Relaxed surfaces of Pt3Se6Ta4S8 (P-3)

Miller indices refer to the conventional cell with roughly a = 6.6 Å, c = 24.2 Å. A slab's termination, or an adsorbate's site, needn't be the most stable one. Unless it was free, the lattice is the bulk crystal's, which may come from another functional.

A (0001) slab (6 Pt, 16 S, 12 Se and 8 Ta atoms), relaxed in RPBE:
42
Lattice="6.5918 0 0 -3.2959 5.7086 0 0 0 35.856" pbc="T T F"
S 1.648 0.951 4.592
S 4.944 0.952 4.592
S 0 3.806 4.59
S 3.295 3.806 4.592
Ta 0 0 6.179
Ta -1.648 2.855 6.178
Ta 1.647 2.854 6.178
Ta 0.001 5.708 6.178
S 1.648 0.951 7.766
S 4.944 0.952 7.766
S 0 3.806 7.767
S 3.295 3.806 7.766
Se 4.394 0 12.743
Se 1.099 1.903 12.743
Se -2.197 3.806 12.743
Pt 0 0 14.038
Pt 3.296 1.903 14.038
Pt 0 3.806 14.038
Se 2.197 0 15.332
Se -1.099 1.903 15.332
Se 2.197 3.806 15.332
Se 4.395 0 20.524
Se 1.098 1.903 20.524
Se -2.197 3.806 20.524
Pt 0 0 21.818
Pt 3.296 1.903 21.818
Pt 0 3.806 21.818
Se 2.197 0 23.113
Se -1.099 1.903 23.113
Se 2.197 3.806 23.113
S 0.001 1.903 28.09
S 3.296 1.903 28.089
S -1.648 4.757 28.09
S 1.648 4.758 28.09
Ta 0 0 29.677
Ta 3.295 0.001 29.678
Ta 1.649 2.855 29.678
Ta 4.943 2.853 29.678
S 0.001 1.903 31.264
S 3.296 1.903 31.266
S -1.649 4.757 31.264
S 1.648 4.758 31.264

A (0001) slab with C added as an adsorbate (1 C, 6 Pt, 16 S, 12 Se and 8 Ta atoms), relaxed in RPBE with the first 30 atoms held:
43
Lattice="6.5918 0 0 -3.2959 5.7086 0 0 0 35.856" pbc="T T F"
S 1.648 0.951 3.342
S 4.944 0.952 3.342
S 0 3.806 3.34
S 3.295 3.806 3.342
Ta 0 0 4.929
Ta -1.648 2.855 4.928
Ta 1.647 2.854 4.928
Ta 0.001 5.708 4.928
S 1.648 0.951 6.516
S 4.944 0.952 6.516
S 0 3.806 6.517
S 3.295 3.806 6.516
Se 4.394 0 11.493
Se 1.099 1.903 11.493
Se -2.197 3.806 11.493
Pt 0 0 12.788
Pt 3.296 1.903 12.788
Pt 0 3.806 12.788
Se 2.197 0 14.082
Se -1.099 1.903 14.082
Se 2.197 3.806 14.082
Se 4.395 0 19.274
Se 1.098 1.903 19.274
Se -2.197 3.806 19.274
Pt 0 0 20.568
Pt 3.296 1.903 20.568
Pt 0 3.806 20.568
Se 2.197 0 21.863
Se -1.099 1.903 21.863
Se 2.197 3.806 21.863
S 1.505 4.682 26.601
S -0.009 1.877 26.686
S 3.292 1.908 26.667
S -1.681 4.774 26.686
Ta 4.917 2.847 28.2
Ta 3.1 5.603 28.177
Ta 3.286 0.03 28.288
Ta 1.663 2.842 28.288
C 1.378 0.804 29.33
S 1.569 4.719 29.868
S 0.038 1.808 29.997
S 3.534 2.048 29.957
S -1.718 4.849 29.996

A (0001) slab with C added as an adsorbate (1 C, 6 Pt, 16 S, 12 Se and 8 Ta atoms), relaxed in RPBE with the first 30 atoms held:
43
Lattice="6.5918 0 0 -3.2959 5.7086 0 0 0 35.856" pbc="T T F"
S 1.648 0.951 3.342
S 4.944 0.952 3.342
S 0 3.806 3.34
S 3.295 3.806 3.342
Ta 0 0 4.929
Ta -1.648 2.855 4.928
Ta 1.647 2.854 4.928
Ta 0.001 5.708 4.928
S 1.648 0.951 6.516
S 4.944 0.952 6.516
S 0 3.806 6.517
S 3.295 3.806 6.516
Se 4.394 0 11.493
Se 1.099 1.903 11.493
Se -2.197 3.806 11.493
Pt 0 0 12.788
Pt 3.296 1.903 12.788
Pt 0 3.806 12.788
Se 2.197 0 14.082
Se -1.099 1.903 14.082
Se 2.197 3.806 14.082
Se 4.395 0 19.274
Se 1.098 1.903 19.274
Se -2.197 3.806 19.274
Pt 0 0 20.568
Pt 3.296 1.903 20.568
Pt 0 3.806 20.568
Se 2.197 0 21.863
Se -1.099 1.903 21.863
Se 2.197 3.806 21.863
S 3.298 1.947 26.749
S -1.683 4.736 26.749
S 1.688 4.736 26.749
S 0.002 1.904 26.808
Ta 3.298 0.001 28.203
Ta 0.002 0.018 28.402
Ta -1.631 2.847 28.402
Ta 1.636 2.847 28.402
S 0.002 1.904 29.982
S 3.298 1.839 30.07
S -1.59 4.79 30.07
S 1.595 4.79 30.07
C 3.298 0.001 30.354

A (0001) slab with CH3 added as an adsorbate (1 C, 3 H, 6 Pt, 16 S, 12 Se and 8 Ta atoms), relaxed in RPBE with the first 30 atoms held:
46
Lattice="6.5918 0 0 -3.2959 5.7086 0 0 0 35.856" pbc="T T F"
S 1.648 0.951 3.342
S 4.944 0.952 3.342
S 0 3.806 3.34
S 3.295 3.806 3.342
Ta 0 0 4.929
Ta -1.648 2.855 4.928
Ta 1.647 2.854 4.928
Ta 0.001 5.708 4.928
S 1.648 0.951 6.516
S 4.944 0.952 6.516
S 0 3.806 6.517
S 3.295 3.806 6.516
Se 4.394 0 11.493
Se 1.099 1.903 11.493
Se -2.197 3.806 11.493
Pt 0 0 12.788
Pt 3.296 1.903 12.788
Pt 0 3.806 12.788
Se 2.197 0 14.082
Se -1.099 1.903 14.082
Se 2.197 3.806 14.082
Se 4.395 0 19.274
Se 1.098 1.903 19.274
Se -2.197 3.806 19.274
Pt 0 0 20.568
Pt 3.296 1.903 20.568
Pt 0 3.806 20.568
Se 2.197 0 21.863
Se -1.099 1.903 21.863
Se 2.197 3.806 21.863
S 2.52 1.885 26.679
S -2.409 4.763 26.679
S 0.857 4.764 26.679
S -0.776 1.901 26.837
Ta 0.97 2.909 28.288
Ta 4.069 2.909 28.289
Ta 2.52 5.592 28.288
Ta -0.776 5.707 28.28
S -0.776 1.9 29.763
S 2.519 1.883 29.908
S -2.41 4.765 29.908
S 0.857 4.764 29.908
C -0.774 1.897 31.582
H 0.143 1.399 31.915
H 4.929 1.353 31.916
H -0.8 2.939 31.917

A (0001) slab (6 Pt, 16 S, 12 Se and 8 Ta atoms), relaxed in RPBE with the first 30 atoms held:
42
Lattice="6.5918 0 0 -3.2959 5.7086 0 0 0 35.856" pbc="T T F"
S 1.648 0.951 3.342
S 4.944 0.952 3.342
S 0 3.806 3.34
S 3.295 3.806 3.342
Ta 0 0 4.929
Ta -1.648 2.855 4.928
Ta 1.647 2.854 4.928
Ta 0.001 5.708 4.928
S 1.648 0.951 6.516
S 4.944 0.952 6.516
S 0 3.806 6.517
S 3.295 3.806 6.516
Se 4.394 0 11.493
Se 1.099 1.903 11.493
Se -2.197 3.806 11.493
Pt 0 0 12.788
Pt 3.296 1.903 12.788
Pt 0 3.806 12.788
Se 2.197 0 14.082
Se -1.099 1.903 14.082
Se 2.197 3.806 14.082
Se 4.395 0 19.274
Se 1.098 1.903 19.274
Se -2.197 3.806 19.274
Pt 0 0 20.568
Pt 3.296 1.903 20.568
Pt 0 3.806 20.568
Se 2.197 0 21.863
Se -1.099 1.903 21.863
Se 2.197 3.806 21.863
S -0.777 1.901 26.715
S 2.519 1.901 26.715
S -2.425 4.755 26.715
S 0.871 4.755 26.715
Ta 0.871 2.852 28.303
Ta 4.168 2.852 28.303
Ta -0.777 5.707 28.303
Ta 2.519 5.707 28.303
S -0.777 1.901 29.891
S 2.519 1.901 29.891
S -2.425 4.755 29.891
S 0.871 4.755 29.891
